Relaxed structures: CdSe/Cd0.25Mg0.75Se on Zn0.125Cd0.875Se(001)

Each layer is strained to the substrate's lattice, and an alloy is one quasirandom cell.

Bulk Cd0.25Mg0.75Se, strained in its (001) plane (4 Cd, 12 Mg and 16 Se atoms), relaxed in r2SCAN+rVV10:
32
Lattice="8.5659 0 0 0 8.5659 0 0 0 11.7121" pbc="T T T"
Mg 4.318 4.29 0.709
Mg 8.555 4.284 0.711
Cd 8.525 8.548 0.73
Mg 4.308 8.558 0.705
Se 2.151 4.278 2.1
Se 6.434 4.287 2.196
Se 2.188 8.563 2.152
Se 6.359 8.563 2.261
Cd 2.143 2.153 3.687
Mg 6.42 2.161 3.663
Cd 2.145 6.404 3.687
Mg 6.421 6.407 3.664
Se 4.335 2.148 5.184
Se 8.512 2.144 5.176
Se 4.339 6.418 5.177
Se 8.511 6.42 5.168
Mg 4.287 4.285 6.609
Mg 8.563 4.284 6.612
Mg 4.287 8.565 6.603
Mg 8.562 8.564 6.603
Se 2.145 4.344 8.019
Se 2.142 8.523 8.017
Se 6.42 4.292 8.052
Se 6.424 8.558 8.054
Mg 6.42 2.145 9.458
Cd 2.158 2.15 9.52
Mg 2.143 6.438 9.521
Mg 6.406 6.424 9.5
Se 8.55 6.372 10.922
Se 4.358 2.141 11.003
Se 8.503 2.181 10.961
Se 4.284 6.425 10.968

A superlattice of the two layers (31 Cd, 17 Mg and 48 Se atoms), relaxed in r2SCAN:
96
Lattice="8.5659 0 0 0 8.5659 0 0 0 36.162" pbc="T T T"
Cd 4.293 0.002 0.792
Cd 8.558 0.002 0.786
Cd 4.291 4.28 0.809
Cd 8.556 4.281 0.793
Se 2.14 0.001 2.327
Se 2.136 4.282 2.336
Se 6.428 0 2.356
Se 6.429 4.282 2.365
Cd 2.14 2.139 3.888
Cd 6.426 2.139 3.905
Cd 2.14 6.427 3.887
Cd 6.426 6.426 3.904
Se 0.005 2.14 5.449
Se 4.278 2.141 5.446
Se 0.005 6.425 5.448
Se 4.277 6.425 5.445
Cd 0.002 0 6.999
Cd 4.281 0 6.997
Cd 0.002 4.283 6.998
Cd 4.281 4.283 6.997
Se 2.141 0 8.55
Se 6.424 0 8.547
Se 6.424 4.283 8.548
Se 2.141 4.283 8.551
Cd 2.14 2.14 10.099
Cd 6.426 2.14 10.099
Cd 2.14 6.425 10.099
Cd 6.426 6.425 10.099
Se 4.282 2.137 11.649
Se 4.282 6.428 11.649
Se 0.001 2.139 11.655
Se 0.001 6.426 11.655
Cd 0.004 -0.001 13.211
Cd 0.003 4.282 13.203
Cd 4.279 4.282 13.191
Cd 4.279 8.565 13.206
Se 6.417 4.281 14.741
Se 2.144 -0.001 14.773
Se 6.422 -0.001 14.758
Se 2.148 4.282 14.757
Cd 2.155 2.146 16.32
Cd 6.411 2.147 16.3
Cd 2.156 6.418 16.318
Cd 6.409 6.417 16.297
Se 8.556 2.194 17.847
Se 8.555 6.366 17.846
Se 4.293 2.143 17.893
Se 4.293 6.422 17.894
Mg 4.308 0.001 19.305
Mg 4.311 4.282 19.315
Mg 8.544 4.279 19.327
Cd 8.532 8.562 19.323
Se 2.146 4.281 20.701
Se 2.196 0.002 20.752
Se 6.425 4.28 20.795
Se 6.36 0.006 20.85
Mg 6.421 6.412 22.244
Cd 2.146 2.156 22.283
Mg 6.42 2.157 22.259
Cd 2.148 6.409 22.278
Se 8.502 6.423 23.748
Se 4.343 2.148 23.777
Se 8.507 2.145 23.765
Se 4.35 6.419 23.759
Mg 4.3 4.289 25.183
Mg 8.549 4.29 25.183
Mg 4.302 8.56 25.178
Mg 8.55 8.56 25.178
Se 2.145 4.344 26.571
Se 6.42 4.286 26.631
Se 2.143 8.512 26.577
Se 6.425 8.561 26.636
Mg 6.415 2.144 28.041
Cd 2.157 2.149 28.072
Mg 2.151 6.426 28.08
Mg 6.412 6.421 28.062
Se 8.502 2.193 29.52
Se 4.291 6.423 29.519
Se 8.555 6.366 29.472
Se 4.352 2.143 29.567
Mg 4.317 4.295 30.974
Mg 8.541 4.293 30.985
Cd 8.525 8.548 30.983
Mg 4.312 8.554 30.964
Se 2.148 4.284 32.342
Se 2.193 8.563 32.394
Se 6.425 4.292 32.459
Se 6.359 8.558 32.514
Cd 2.147 2.156 33.922
Mg 6.418 2.158 33.905
Cd 2.149 6.407 33.927
Mg 6.419 6.41 33.92
Se 4.339 2.149 35.404
Se 8.511 2.144 35.386
Se 4.337 6.416 35.412
Se 8.515 6.422 35.393
